Relaxed structures from a DFT study of H at the (10-12)[1-210] symmetric tilt grain boundary in hcp Ru

They can include metastable forms and reference structures, such as a clean host or a free molecule. Learned potentials proposed many of the starting structures, and made any amorphous part.

A periodic cell (1 H and 128 Ru atoms), relaxed in r2SCAN with the first 24 atoms held:
129
Lattice="5.4082 6.3328 0 -5.4082 6.3328 0 0 0 25.3881" pbc="T T T"
Ru 0 1.257 0
Ru -2.704 3.847 0
Ru 0 3.847 0
Ru 2.704 3.847 0
Ru -2.704 7.59 0
Ru 0 7.59 0
Ru 2.704 7.59 0
Ru 0 10.18 0
Ru -4.056 5.699 1.309
Ru -1.352 5.699 1.309
Ru 1.352 5.699 1.309
Ru 4.056 5.699 1.309
Ru -1.352 2.967 1.952
Ru 1.352 2.968 1.952
Ru -1.352 9.3 1.952
Ru 1.352 9.3 1.952
Ru -1.352 2.967 23.436
Ru 1.352 2.968 23.436
Ru -1.352 9.3 23.436
Ru 1.352 9.3 23.436
Ru -4.056 5.699 24.079
Ru -1.352 5.699 24.079
Ru 1.352 5.699 24.079
Ru 4.056 5.699 24.079
Ru 0 0.972 2.918
Ru -2.704 7.305 2.918
Ru 0 7.305 2.918
Ru 2.705 7.305 2.918
Ru -2.704 4.725 3.442
Ru 0.001 4.725 3.442
Ru 2.705 4.725 3.442
Ru 0.001 11.057 3.442
Ru -1.352 2.734 4.529
Ru 1.352 2.734 4.529
Ru -1.352 9.067 4.528
Ru 1.352 9.067 4.529
Ru -4.055 6.476 5.022
Ru -1.351 6.477 5.021
Ru 1.352 6.476 5.022
Ru 4.057 6.478 5.021
Ru -2.703 4.463 6.072
Ru 0.001 4.463 6.072
Ru 2.705 4.463 6.072
Ru 0.001 10.796 6.072
Ru 0.001 1.865 6.615
Ru -2.704 8.197 6.614
Ru 0.002 8.197 6.614
Ru 2.705 8.198 6.615
Ru -4.055 6.185 7.664
Ru -1.351 6.186 7.663
Ru 1.353 6.185 7.664
Ru 4.057 6.184 7.665
Ru -1.35 3.595 8.16
Ru 1.354 3.595 8.16
Ru -1.35 9.928 8.158
Ru 1.354 9.927 8.16
Ru 0.002 1.602 9.243
Ru -2.701 7.935 9.241
Ru 0.001 7.935 9.241
Ru 2.706 7.935 9.243
Ru -2.701 5.355 9.77
Ru 0 5.355 9.77
Ru 2.707 5.356 9.768
Ru 0.001 11.689 9.768
Ru -1.351 3.356 10.738
Ru 1.349 3.364 10.734
Ru -1.351 9.692 10.737
Ru 1.357 9.697 10.735
Ru -4.057 6.965 11.378
Ru -1.349 6.982 11.364
Ru 1.358 6.965 11.378
Ru 4.059 6.959 11.38
Ru -2.727 5.056 12.637
Ru 0.03 5.056 12.637
Ru 0.013 2.466 12.686
Ru 2.708 5.071 12.694
Ru -2.709 8.818 12.689
Ru 0.011 8.818 12.689
Ru 2.697 8.799 12.686
Ru 0.003 11.403 12.694
H -1.351 5.102 13.959
Ru -4.057 6.96 14.002
Ru -1.349 7.016 14.017
Ru 1.358 6.959 14.001
Ru 4.059 6.958 14.004
Ru 1.358 3.354 14.647
Ru -1.35 9.691 14.644
Ru 1.351 9.687 14.647
Ru -1.35 3.318 14.654
Ru -2.713 5.354 15.64
Ru 0.013 5.354 15.64
Ru 2.704 5.35 15.615
Ru 0.004 11.683 15.615
Ru 0.001 1.598 16.14
Ru -2.707 7.933 16.141
Ru 0.006 7.933 16.141
Ru 2.706 7.931 16.14
Ru -1.351 3.59 17.235
Ru 1.353 3.591 17.226
Ru -1.351 9.925 17.228
Ru 1.353 9.924 17.226
Ru -4.054 6.184 17.725
Ru -1.35 6.184 17.73
Ru 1.353 6.184 17.725
Ru 4.058 6.182 17.721
Ru 0.002 1.86 18.773
Ru -2.702 8.194 18.775
Ru 0.001 8.193 18.775
Ru 2.705 8.192 18.773
Ru -2.704 4.46 19.316
Ru 0.001 4.461 19.316
Ru 2.705 4.46 19.313
Ru 0.001 10.793 19.313
Ru -4.055 6.472 20.366
Ru -1.351 6.474 20.367
Ru 1.353 6.472 20.366
Ru 4.057 6.474 20.366
Ru -1.351 2.732 20.858
Ru 1.354 2.732 20.859
Ru -1.351 9.067 20.86
Ru 1.353 9.065 20.859
Ru -2.703 4.723 21.947
Ru 0 4.723 21.947
Ru 2.705 4.724 21.947
Ru 0.001 11.056 21.947
Ru 0 0.971 22.467
Ru -2.704 7.304 22.47
Ru 0 7.304 22.469
Ru 2.704 7.303 22.467

A periodic cell (1 H and 128 Ru atoms), relaxed in r2SCAN with the first 24 atoms held:
129
Lattice="5.4082 6.3328 0 -5.4082 6.3328 0 0 0 25.3881" pbc="T T T"
Ru 0 1.257 0
Ru -2.704 3.847 0
Ru 0 3.847 0
Ru 2.704 3.847 0
Ru -2.704 7.59 0
Ru 0 7.59 0
Ru 2.704 7.59 0
Ru 0 10.18 0
Ru -4.056 5.699 1.309
Ru -1.352 5.699 1.309
Ru 1.352 5.699 1.309
Ru 4.056 5.699 1.309
Ru -1.352 2.967 1.952
Ru 1.352 2.968 1.952
Ru -1.352 9.3 1.952
Ru 1.352 9.3 1.952
Ru -1.352 2.967 23.436
Ru 1.352 2.968 23.436
Ru -1.352 9.3 23.436
Ru 1.352 9.3 23.436
Ru -4.056 5.699 24.079
Ru -1.352 5.699 24.079
Ru 1.352 5.699 24.079
Ru 4.056 5.699 24.079
Ru 0 0.972 2.917
Ru -2.704 7.305 2.916
Ru 0.001 7.305 2.917
Ru 2.704 7.305 2.917
Ru -2.703 4.724 3.441
Ru 0.001 4.724 3.443
Ru 2.704 4.724 3.443
Ru 0 11.057 3.441
Ru -1.352 2.732 4.528
Ru 1.352 2.734 4.527
Ru -1.353 9.065 4.528
Ru 1.352 9.066 4.528
Ru -4.055 6.476 5.017
Ru -1.351 6.477 5.021
Ru 1.353 6.477 5.023
Ru 4.056 6.477 5.021
Ru -2.704 4.462 6.072
Ru 0 4.463 6.074
Ru 2.706 4.463 6.074
Ru 0.002 10.795 6.072
Ru -0.002 1.865 6.61
Ru -2.7 8.198 6.61
Ru 0.001 8.198 6.615
Ru 2.705 8.198 6.615
Ru -4.055 6.174 7.63
Ru -1.344 6.184 7.662
Ru 1.353 6.186 7.671
Ru 4.051 6.184 7.662
Ru -1.354 3.601 8.162
Ru 1.354 3.603 8.163
Ru -1.346 9.934 8.162
Ru 1.354 9.916 8.159
Ru -0.025 1.63 9.244
Ru -2.676 7.962 9.245
Ru -0.001 7.934 9.25
Ru 2.708 7.933 9.25
H -4.055 6.652 9.493
Ru -2.671 5.327 9.786
Ru -0.004 5.355 9.773
Ru 2.711 5.355 9.773
Ru -0.03 11.66 9.786
Ru -1.347 3.347 10.749
Ru -1.354 9.68 10.749
Ru 1.353 9.68 10.743
Ru 1.353 3.373 10.75
Ru -4.053 6.958 11.431
Ru -1.343 6.961 11.397
Ru 1.355 6.957 11.386
Ru 4.053 6.961 11.397
Ru 0.008 2.478 12.702
Ru -2.697 5.069 12.706
Ru 0.004 5.065 12.701
Ru 2.708 5.065 12.702
Ru -2.705 8.811 12.702
Ru 0.007 8.811 12.702
Ru 2.703 8.811 12.702
Ru 0.001 11.401 12.706
Ru -4.054 6.955 14.021
Ru -1.348 6.959 14.014
Ru 1.354 6.957 14.008
Ru 4.057 6.96 14.014
Ru -1.35 3.356 14.653
Ru 1.354 3.358 14.655
Ru -1.35 9.689 14.653
Ru 1.354 9.691 14.654
Ru -2.701 5.352 15.623
Ru 0.002 5.353 15.621
Ru 2.706 5.352 15.621
Ru 0.001 11.684 15.623
Ru 0.001 1.6 16.144
Ru -2.702 7.933 16.144
Ru 0.002 7.934 16.143
Ru 2.705 7.934 16.143
Ru -1.351 3.592 17.232
Ru 1.353 3.591 17.232
Ru -1.351 9.925 17.232
Ru 1.353 9.924 17.232
Ru -4.055 6.184 17.725
Ru -1.35 6.184 17.724
Ru 1.354 6.184 17.724
Ru 4.057 6.184 17.724
Ru 0.002 1.862 18.775
Ru -2.703 8.195 18.775
Ru 0.002 8.195 18.775
Ru 2.706 8.195 18.775
Ru -2.703 4.462 19.316
Ru 0.001 4.462 19.315
Ru 2.705 4.462 19.315
Ru 0.001 10.795 19.316
Ru -4.055 6.473 20.367
Ru -1.351 6.474 20.367
Ru 1.353 6.473 20.366
Ru 4.057 6.474 20.367
Ru -1.351 2.733 20.86
Ru 1.353 2.733 20.86
Ru -1.351 9.066 20.86
Ru 1.353 9.066 20.859
Ru -2.703 4.724 21.948
Ru 0.001 4.724 21.948
Ru 2.705 4.724 21.947
Ru 0.001 11.057 21.948
Ru 0.001 0.972 22.469
Ru -2.704 7.304 22.469
Ru 0 7.304 22.468
Ru 2.704 7.304 22.468

A periodic cell (1 H and 128 Ru atoms), relaxed in r2SCAN with the first 24 atoms held:
129
Lattice="5.4082 6.3328 0 -5.4082 6.3328 0 0 0 25.3881" pbc="T T T"
Ru 0 1.257 0
Ru -2.704 3.847 0
Ru 0 3.847 0
Ru 2.704 3.847 0
Ru -2.704 7.59 0
Ru 0 7.59 0
Ru 2.704 7.59 0
Ru 0 10.18 0
Ru -4.056 5.699 1.309
Ru -1.352 5.699 1.309
Ru 1.352 5.699 1.309
Ru 4.056 5.699 1.309
Ru -1.352 2.967 1.952
Ru 1.352 2.968 1.952
Ru -1.352 9.3 1.952
Ru 1.352 9.3 1.952
Ru -1.352 2.967 23.436
Ru 1.352 2.968 23.436
Ru -1.352 9.3 23.436
Ru 1.352 9.3 23.436
Ru -4.056 5.699 24.079
Ru -1.352 5.699 24.079
Ru 1.352 5.699 24.079
Ru 4.056 5.699 24.079
Ru 0 0.972 2.918
Ru -2.704 7.304 2.918
Ru 0 7.305 2.917
Ru 2.705 7.305 2.917
Ru -2.703 4.724 3.442
Ru 0 4.724 3.442
Ru 2.705 4.724 3.442
Ru 0 11.057 3.442
Ru -1.352 2.733 4.528
Ru 1.352 2.732 4.528
Ru -1.352 9.065 4.528
Ru 1.352 9.066 4.528
Ru -4.056 6.476 5.021
Ru -1.351 6.475 5.022
Ru 1.353 6.476 5.02
Ru 4.057 6.475 5.022
Ru -2.704 4.462 6.072
Ru 0.001 4.462 6.07
Ru 2.705 4.462 6.07
Ru 0.002 10.795 6.072
Ru 0.001 1.862 6.614
Ru -2.702 8.195 6.614
Ru 0.002 8.196 6.614
Ru 2.705 8.195 6.614
Ru -4.055 6.181 7.665
Ru -1.35 6.181 7.664
Ru 1.353 6.183 7.663
Ru 4.057 6.182 7.664
Ru -1.351 3.593 8.156
Ru 1.354 3.593 8.153
Ru -1.349 9.926 8.156
Ru 1.354 9.927 8.161
Ru 0.003 1.602 9.243
Ru -2.704 7.934 9.243
Ru 0.001 7.934 9.244
Ru 2.707 7.934 9.243
Ru -2.705 5.354 9.77
Ru 0.003 5.353 9.765
Ru 2.704 5.353 9.765
Ru 0.004 11.686 9.77
Ru 1.353 3.34 10.716
Ru -1.357 3.357 10.729
Ru -1.345 9.69 10.729
Ru 1.353 9.688 10.746
Ru -4.053 6.96 11.379
Ru -1.35 6.962 11.38
Ru 1.355 6.977 11.377
Ru 4.06 6.962 11.38
Ru -0.034 2.465 12.695
H 1.355 3.881 12.692
Ru -2.702 5.069 12.691
Ru -0.03 5.106 12.691
Ru 2.741 5.105 12.692
Ru -2.663 8.798 12.695
Ru -0.013 8.815 12.695
Ru 2.724 8.815 12.695
Ru 0.005 11.402 12.691
Ru -4.054 6.958 14.008
Ru -1.35 6.96 14.007
Ru 1.355 6.975 14.01
Ru 4.059 6.96 14.007
Ru 1.354 9.69 14.642
Ru 1.354 3.341 14.672
Ru -1.356 3.358 14.659
Ru -1.344 9.691 14.659
Ru -2.704 5.354 15.62
Ru 0.003 5.353 15.625
Ru 2.705 5.353 15.625
Ru 0.004 11.687 15.62
Ru 0.003 1.602 16.143
Ru -2.704 7.935 16.143
Ru 0.001 7.934 16.142
Ru 2.707 7.934 16.142
Ru -1.352 3.593 17.232
Ru 1.353 3.592 17.236
Ru -1.35 9.925 17.232
Ru 1.353 9.926 17.228
Ru -4.055 6.183 17.723
Ru -1.35 6.183 17.724
Ru 1.354 6.184 17.725
Ru 4.057 6.183 17.724
Ru 0.001 1.862 18.775
Ru -2.702 8.195 18.775
Ru 0.002 8.195 18.775
Ru 2.705 8.195 18.775
Ru -2.704 4.462 19.315
Ru 0.001 4.462 19.317
Ru 2.705 4.462 19.317
Ru 0.001 10.795 19.315
Ru -4.055 6.474 20.366
Ru -1.352 6.473 20.366
Ru 1.353 6.474 20.367
Ru 4.057 6.473 20.366
Ru -1.351 2.733 20.86
Ru 1.353 2.733 20.86
Ru -1.351 9.066 20.86
Ru 1.353 9.066 20.86
Ru -2.703 4.724 21.947
Ru 0.001 4.724 21.948
Ru 2.705 4.724 21.948
Ru 0.001 11.057 21.947
Ru 0.001 0.972 22.469
Ru -2.704 7.304 22.469
Ru 0 7.304 22.469
Ru 2.704 7.304 22.469

A periodic cell (1 H and 128 Ru atoms), relaxed in r2SCAN with the first 24 atoms held:
129
Lattice="5.4082 6.3328 0 -5.4082 6.3328 0 0 0 25.3881" pbc="T T T"
Ru 0 1.257 0
Ru -2.704 3.847 0
Ru 0 3.847 0
Ru 2.704 3.847 0
Ru -2.704 7.59 0
Ru 0 7.59 0
Ru 2.704 7.59 0
Ru 0 10.18 0
Ru -4.056 5.699 1.309
Ru -1.352 5.699 1.309
Ru 1.352 5.699 1.309
Ru 4.056 5.699 1.309
Ru -1.352 2.967 1.952
Ru 1.352 2.968 1.952
Ru -1.352 9.3 1.952
Ru 1.352 9.3 1.952
Ru -1.352 2.967 23.436
Ru 1.352 2.968 23.436
Ru -1.352 9.3 23.436
Ru 1.352 9.3 23.436
Ru -4.056 5.699 24.079
Ru -1.352 5.699 24.079
Ru 1.352 5.699 24.079
Ru 4.056 5.699 24.079
Ru 0.001 0.972 2.919
Ru -2.703 7.304 2.918
Ru 0.001 7.305 2.917
Ru 2.704 7.304 2.918
Ru -2.704 4.724 3.442
Ru 0.001 4.724 3.442
Ru 2.705 4.724 3.441
Ru 0.001 11.058 3.442
Ru -1.352 2.733 4.528
Ru 1.352 2.734 4.528
Ru -1.351 9.066 4.529
Ru 1.351 9.066 4.529
Ru -4.055 6.476 5.023
Ru -1.351 6.475 5.021
Ru 1.353 6.475 5.021
Ru 4.057 6.476 5.023
Ru -2.706 4.463 6.066
Ru 0.001 4.462 6.065
Ru 2.708 4.463 6.066
Ru 0.001 10.795 6.074
Ru 0.001 1.859 6.61
Ru -2.702 8.195 6.618
Ru 0.001 8.198 6.618
Ru 2.704 8.195 6.618
Ru -4.057 6.183 7.669
Ru -1.355 6.189 7.666
Ru 1.358 6.189 7.666
Ru 4.06 6.183 7.67
Ru -1.378 3.595 8.136
Ru 1.383 3.595 8.137
Ru -1.351 9.927 8.163
Ru 1.356 9.927 8.163
Ru 0.002 1.56 9.249
Ru -2.695 7.929 9.251
Ru 0.002 7.943 9.254
Ru 2.699 7.929 9.251
H 0.002 3.507 9.451
Ru -2.709 5.359 9.777
Ru 0.001 5.392 9.778
Ru 2.713 5.359 9.777
Ru 0.001 11.674 9.777
Ru -1.356 9.688 10.749
Ru 1.358 9.688 10.749
Ru -1.385 3.36 10.774
Ru 1.387 3.36 10.774
Ru -4.052 6.961 11.389
Ru -1.35 6.958 11.393
Ru 1.356 6.958 11.393
Ru 4.058 6.96 11.389
Ru 0.003 2.478 12.708
Ru -2.7 5.06 12.696
Ru 0.003 5.068 12.715
Ru 2.707 5.06 12.696
Ru -2.7 8.804 12.713
Ru 0.004 8.81 12.7
Ru 2.706 8.804 12.713
Ru 0.004 11.399 12.7
Ru -4.056 6.954 14.009
Ru -1.349 6.954 14.011
Ru 1.354 6.954 14.011
Ru 4.061 6.954 14.01
Ru -1.35 3.359 14.656
Ru 1.354 3.359 14.656
Ru -1.348 9.692 14.653
Ru 1.352 9.692 14.654
Ru -2.703 5.353 15.622
Ru 0.002 5.354 15.621
Ru 2.707 5.353 15.622
Ru 0.002 11.688 15.622
Ru 0.002 1.602 16.144
Ru -2.702 7.933 16.142
Ru 0.002 7.934 16.143
Ru 2.705 7.933 16.142
Ru -1.351 3.591 17.231
Ru 1.354 3.592 17.231
Ru -1.351 9.924 17.231
Ru 1.353 9.924 17.231
Ru -4.054 6.184 17.724
Ru -1.351 6.184 17.724
Ru 1.354 6.184 17.724
Ru 4.058 6.184 17.724
Ru 0.002 1.862 18.775
Ru -2.702 8.195 18.775
Ru 0.002 8.195 18.774
Ru 2.706 8.195 18.775
Ru -2.703 4.462 19.315
Ru 0.001 4.463 19.315
Ru 2.705 4.462 19.315
Ru 0.001 10.795 19.315
Ru -4.056 6.474 20.366
Ru -1.351 6.474 20.366
Ru 1.353 6.474 20.366
Ru 4.057 6.474 20.366
Ru -1.351 2.733 20.859
Ru 1.353 2.733 20.859
Ru -1.351 9.066 20.859
Ru 1.353 9.066 20.859
Ru -2.703 4.724 21.948
Ru 0.001 4.724 21.947
Ru 2.705 4.724 21.948
Ru 0.001 11.057 21.947
Ru 0 0.972 22.469
Ru -2.704 7.305 22.468
Ru 0 7.304 22.469
Ru 2.704 7.304 22.468

A periodic cell (1 H and 128 Ru atoms), relaxed in r2SCAN with the first 24 atoms held:
129
Lattice="5.4082 6.3328 0 -5.4082 6.3328 0 0 0 25.3881" pbc="T T T"
Ru 0 1.257 0
Ru -2.704 3.847 0
Ru 0 3.847 0
Ru 2.704 3.847 0
Ru -2.704 7.59 0
Ru 0 7.59 0
Ru 2.704 7.59 0
Ru 0 10.18 0
Ru -4.056 5.699 1.309
Ru -1.352 5.699 1.309
Ru 1.352 5.699 1.309
Ru 4.056 5.699 1.309
Ru -1.352 2.967 1.952
Ru 1.352 2.968 1.952
Ru -1.352 9.3 1.952
Ru 1.352 9.3 1.952
Ru -1.352 2.967 23.436
Ru 1.352 2.968 23.436
Ru -1.352 9.3 23.436
Ru 1.352 9.3 23.436
Ru -4.056 5.699 24.079
Ru -1.352 5.699 24.079
Ru 1.352 5.699 24.079
Ru 4.056 5.699 24.079
Ru 0.001 0.972 2.917
Ru -2.704 7.304 2.918
Ru 0.001 7.303 2.919
Ru 2.704 7.304 2.918
Ru -2.704 4.724 3.442
Ru 0.001 4.723 3.442
Ru 2.705 4.724 3.442
Ru 0.001 11.056 3.442
Ru -1.352 2.733 4.528
Ru 1.352 2.733 4.528
Ru -1.352 9.065 4.53
Ru 1.352 9.065 4.53
Ru -4.056 6.475 5.021
Ru -1.352 6.476 5.021
Ru 1.353 6.476 5.022
Ru 4.057 6.475 5.021
Ru -2.703 4.461 6.072
Ru 0.001 4.462 6.071
Ru 2.705 4.461 6.072
Ru 0.001 10.794 6.073
Ru 0.001 1.863 6.614
Ru -2.702 8.194 6.615
Ru 0.001 8.195 6.617
Ru 2.704 8.194 6.615
Ru -4.055 6.183 7.662
Ru -1.35 6.182 7.665
Ru 1.353 6.182 7.665
Ru 4.057 6.183 7.662
Ru -1.349 3.591 8.157
Ru 1.354 3.591 8.157
Ru -1.349 9.926 8.163
Ru 1.354 9.926 8.163
Ru 0.002 1.6 9.238
Ru -2.702 7.931 9.241
Ru 0.002 7.932 9.248
Ru 2.706 7.931 9.241
Ru -2.705 5.351 9.767
Ru 0.002 5.351 9.773
Ru 2.708 5.351 9.767
Ru 0.002 11.683 9.759
Ru -1.358 3.36 10.735
Ru 1.361 3.36 10.735
Ru -1.343 9.693 10.745
Ru 1.346 9.693 10.745
Ru -4.023 6.975 11.349
Ru 4.029 6.975 11.349
Ru -1.356 6.953 11.382
Ru 1.362 6.953 11.382
H 0.002 0.561 12.693
Ru 0.003 2.514 12.695
Ru -2.692 5.058 12.692
Ru 0.004 5.08 12.692
Ru 2.7 5.058 12.692
Ru -2.696 8.814 12.695
Ru 0.003 8.775 12.694
Ru 2.702 8.814 12.695
Ru 0.004 11.314 12.69
Ru -4.024 6.974 14.038
Ru -1.357 6.951 14.005
Ru 1.362 6.951 14.005
Ru 4.028 6.973 14.038
Ru -1.343 9.694 14.643
Ru 1.347 9.694 14.643
Ru -1.357 3.362 14.653
Ru 1.362 3.361 14.653
Ru -2.704 5.351 15.623
Ru 0.002 5.351 15.618
Ru 2.709 5.352 15.623
Ru 0.002 11.683 15.632
Ru 0.002 1.601 16.148
Ru -2.702 7.932 16.145
Ru 0.002 7.933 16.138
Ru 2.706 7.932 16.145
Ru -1.35 3.591 17.231
Ru 1.353 3.591 17.232
Ru -1.35 9.926 17.225
Ru 1.353 9.926 17.225
Ru -4.054 6.186 17.727
Ru -1.35 6.184 17.723
Ru 1.353 6.184 17.723
Ru 4.057 6.185 17.727
Ru 0.002 1.863 18.775
Ru -2.702 8.194 18.774
Ru 0.002 8.195 18.772
Ru 2.705 8.194 18.774
Ru -2.703 4.462 19.315
Ru 0.001 4.462 19.316
Ru 2.705 4.462 19.315
Ru 0.001 10.795 19.314
Ru -4.056 6.473 20.367
Ru -1.351 6.475 20.366
Ru 1.353 6.474 20.366
Ru 4.057 6.473 20.367
Ru -1.351 2.734 20.86
Ru 1.353 2.734 20.86
Ru -1.351 9.066 20.858
Ru 1.353 9.066 20.858
Ru -2.703 4.724 21.947
Ru 0.001 4.723 21.947
Ru 2.705 4.724 21.947
Ru 0.001 11.057 21.947
Ru 0.001 0.972 22.469
Ru -2.704 7.305 22.468
Ru 0 7.304 22.468
Ru 2.704 7.304 22.468

A periodic cell (1 H and 128 Ru atoms), relaxed in r2SCAN with the first 24 atoms held:
129
Lattice="5.4082 6.3328 0 -5.4082 6.3328 0 0 0 25.3881" pbc="T T T"
Ru 0 1.257 0
Ru -2.704 3.847 0
Ru 0 3.847 0
Ru 2.704 3.847 0
Ru -2.704 7.59 0
Ru 0 7.59 0
Ru 2.704 7.59 0
Ru 0 10.18 0
Ru -4.056 5.699 1.309
Ru -1.352 5.699 1.309
Ru 1.352 5.699 1.309
Ru 4.056 5.699 1.309
Ru -1.352 2.967 1.952
Ru 1.352 2.968 1.952
Ru -1.352 9.3 1.952
Ru 1.352 9.3 1.952
Ru -1.352 2.967 23.436
Ru 1.352 2.968 23.436
Ru -1.352 9.3 23.436
Ru 1.352 9.3 23.436
Ru -4.056 5.699 24.079
Ru -1.352 5.699 24.079
Ru 1.352 5.699 24.079
Ru 4.056 5.699 24.079
Ru 0.001 0.972 2.916
Ru -2.704 7.304 2.917
Ru 0.001 7.305 2.917
Ru 2.704 7.304 2.917
Ru -2.704 4.725 3.44
Ru 0.001 4.725 3.441
Ru 2.705 4.725 3.44
Ru 0.001 11.057 3.442
Ru -1.354 2.733 4.526
Ru 1.354 2.733 4.526
Ru -1.352 9.066 4.528
Ru 1.352 9.066 4.528
Ru -4.055 6.475 5.02
Ru -1.352 6.476 5.022
Ru 1.353 6.476 5.022
Ru 4.056 6.475 5.02
Ru -2.702 4.459 6.07
Ru 0.001 4.461 6.07
Ru 2.704 4.459 6.07
Ru 0.001 10.794 6.072
Ru 0.001 1.864 6.597
Ru -2.702 8.195 6.613
Ru 0.001 8.197 6.614
Ru 2.704 8.195 6.613
Ru -4.056 6.181 7.663
Ru -1.352 6.184 7.666
Ru 1.354 6.184 7.666
Ru 4.059 6.181 7.663
Ru -1.354 3.595 8.154
Ru 1.358 3.595 8.154
Ru -1.35 9.927 8.161
Ru 1.354 9.927 8.161
Ru 0.002 1.588 9.185
Ru -2.695 7.934 9.242
Ru 0.002 7.936 9.249
Ru 2.699 7.934 9.242
Ru -2.703 5.354 9.771
Ru 0.002 5.361 9.769
Ru 2.706 5.354 9.771
Ru 0.002 11.672 9.77
Ru -1.369 3.38 10.742
Ru 1.372 3.38 10.742
Ru -1.353 9.685 10.745
Ru 1.355 9.685 10.745
H 0.003 1.93 10.979
Ru -4.029 6.932 11.398
Ru 4.036 6.931 11.397
Ru -1.35 6.958 11.388
Ru 1.356 6.958 11.387
Ru 0.003 2.491 12.746
Ru -2.699 5.062 12.697
Ru 0.004 5.078 12.712
Ru 2.706 5.062 12.698
Ru -2.699 8.81 12.704
Ru 0.003 8.807 12.698
Ru 2.705 8.81 12.704
Ru 0.004 11.389 12.704
Ru -4.049 6.957 14.014
Ru -1.351 6.96 14.011
Ru 1.355 6.96 14.012
Ru 4.054 6.957 14.014
Ru -1.359 3.36 14.666
Ru 1.363 3.36 14.666
Ru -1.349 9.69 14.652
Ru 1.354 9.69 14.652
Ru -2.704 5.355 15.626
Ru 0.002 5.353 15.621
Ru 2.708 5.355 15.626
Ru 0.002 11.685 15.623
Ru 0.002 1.601 16.146
Ru -2.702 7.933 16.146
Ru 0.002 7.935 16.143
Ru 2.705 7.933 16.146
Ru -1.351 3.592 17.236
Ru 1.353 3.592 17.236
Ru -1.351 9.926 17.231
Ru 1.353 9.926 17.231
Ru -4.055 6.185 17.726
Ru -1.35 6.184 17.726
Ru 1.353 6.184 17.726
Ru 4.058 6.185 17.725
Ru 0.002 1.863 18.777
Ru -2.702 8.196 18.776
Ru 0.002 8.196 18.775
Ru 2.705 8.196 18.776
Ru -2.704 4.463 19.317
Ru 0.001 4.464 19.319
Ru 2.705 4.463 19.317
Ru 0.001 10.796 19.317
Ru -4.055 6.474 20.367
Ru -1.351 6.474 20.367
Ru 1.353 6.474 20.367
Ru 4.057 6.474 20.367
Ru -1.351 2.734 20.86
Ru 1.353 2.734 20.86
Ru -1.351 9.066 20.86
Ru 1.353 9.066 20.86
Ru -2.703 4.724 21.948
Ru 0.001 4.724 21.948
Ru 2.705 4.724 21.948
Ru 0.001 11.057 21.948
Ru 0.001 0.972 22.469
Ru -2.704 7.305 22.469
Ru 0.001 7.305 22.469
Ru 2.705 7.305 22.469

A periodic cell (1 H and 127 Ru atoms), relaxed in r2SCAN with the first 24 atoms held:
128
Lattice="5.4082 6.3328 0 -5.4082 6.3328 0 0 0 25.3881" pbc="T T T"
Ru 0 1.257 0
Ru -2.704 3.847 0
Ru 0 3.847 0
Ru 2.704 3.847 0
Ru -2.704 7.59 0
Ru 0 7.59 0
Ru 2.704 7.59 0
Ru 0 10.18 0
Ru -4.056 5.699 1.309
Ru -1.352 5.699 1.309
Ru 1.352 5.699 1.309
Ru 4.056 5.699 1.309
Ru -1.352 2.967 1.952
Ru 1.352 2.968 1.952
Ru -1.352 9.3 1.952
Ru 1.352 9.3 1.952
Ru -1.352 2.967 23.436
Ru 1.352 2.968 23.436
Ru -1.352 9.3 23.436
Ru 1.352 9.3 23.436
Ru -4.056 5.699 24.079
Ru -1.352 5.699 24.079
Ru 1.352 5.699 24.079
Ru 4.056 5.699 24.079
Ru 0 0.969 2.93
Ru -2.704 7.301 2.932
Ru 0.001 7.301 2.93
Ru 2.705 7.303 2.93
Ru -2.704 4.72 3.454
Ru 0.001 4.721 3.455
Ru 2.705 4.722 3.458
Ru 0 11.054 3.455
Ru -1.352 2.733 4.539
Ru 1.353 2.731 4.545
Ru -1.353 9.064 4.545
Ru 1.351 9.065 4.54
Ru -4.056 6.475 5.039
Ru -1.35 6.475 5.039
Ru 1.355 6.476 5.038
Ru 4.056 6.476 5.038
Ru -2.703 4.463 6.089
Ru 0.003 4.462 6.094
Ru 2.705 4.452 6.111
Ru -0.001 10.795 6.094
Ru 0.001 1.863 6.64
Ru -2.703 8.193 6.648
Ru 0.001 8.196 6.64
Ru 2.706 8.191 6.638
Ru -4.06 6.185 7.685
Ru -1.346 6.185 7.685
Ru 1.35 6.18 7.695
Ru 4.061 6.179 7.695
Ru -1.348 3.592 8.177
Ru 1.352 3.599 8.206
Ru -1.347 9.932 8.206
Ru 1.352 9.925 8.177
Ru 0.007 1.601 9.282
Ru -2.702 7.938 9.3
Ru -0.003 7.934 9.282
Ru 2.706 7.928 9.26
Ru 2.706 5.347 9.798
Ru -2.702 5.364 9.794
Ru -0.001 5.359 9.824
Ru 0.004 11.693 9.824
Ru -1.359 3.369 10.746
Ru 1.362 9.701 10.746
Ru 1.384 3.331 10.825
Ru -1.381 9.662 10.825
Ru -4.041 6.992 11.397
Ru -1.361 6.992 11.398
Ru 1.366 6.968 11.389
Ru 4.048 6.968 11.389
H 2.705 3.311 12.124
Ru -0.039 2.48 12.706
Ru -2.7 5.1 12.692
Ru 0.013 5.078 12.694
Ru 0.047 8.813 12.706
Ru 2.706 8.823 12.691
Ru -0.005 11.412 12.695
Ru 2.709 5.018 12.774
Ru -4.037 6.993 13.992
Ru -1.366 6.993 13.992
Ru 1.364 6.97 14.001
Ru 4.05 6.971 14.001
Ru 1.412 3.327 14.562
Ru -1.371 3.368 14.648
Ru -1.408 9.66 14.561
Ru 1.376 9.7 14.649
Ru 2.706 5.335 15.576
Ru -2.702 5.368 15.601
Ru 0 5.351 15.563
Ru 0.004 11.684 15.563
Ru 0.002 1.595 16.109
Ru -2.702 7.936 16.088
Ru 0.002 7.927 16.108
Ru 2.707 7.928 16.134
Ru -1.349 3.59 17.213
Ru 1.352 3.595 17.169
Ru -1.349 9.927 17.169
Ru 1.351 9.922 17.213
Ru -4.061 6.184 17.705
Ru -1.344 6.184 17.704
Ru 1.349 6.179 17.691
Ru 4.062 6.178 17.691
Ru -2.703 8.193 18.741
Ru 0.002 1.864 18.752
Ru 0.001 8.197 18.752
Ru 2.706 8.187 18.753
Ru -2.703 4.463 19.299
Ru 0.004 4.46 19.291
Ru 2.706 4.453 19.274
Ru -0.002 10.793 19.291
Ru -4.056 6.472 20.349
Ru -1.35 6.472 20.349
Ru 1.354 6.474 20.349
Ru 4.056 6.474 20.349
Ru -1.35 2.731 20.848
Ru 1.354 2.73 20.843
Ru -1.352 9.062 20.843
Ru 1.352 9.064 20.848
Ru -2.704 4.718 21.934
Ru 0.001 4.72 21.933
Ru 2.705 4.72 21.93
Ru 0 11.053 21.933
Ru 0 0.969 22.456
Ru -2.704 7.301 22.455
Ru 0 7.301 22.456
Ru 2.705 7.301 22.456
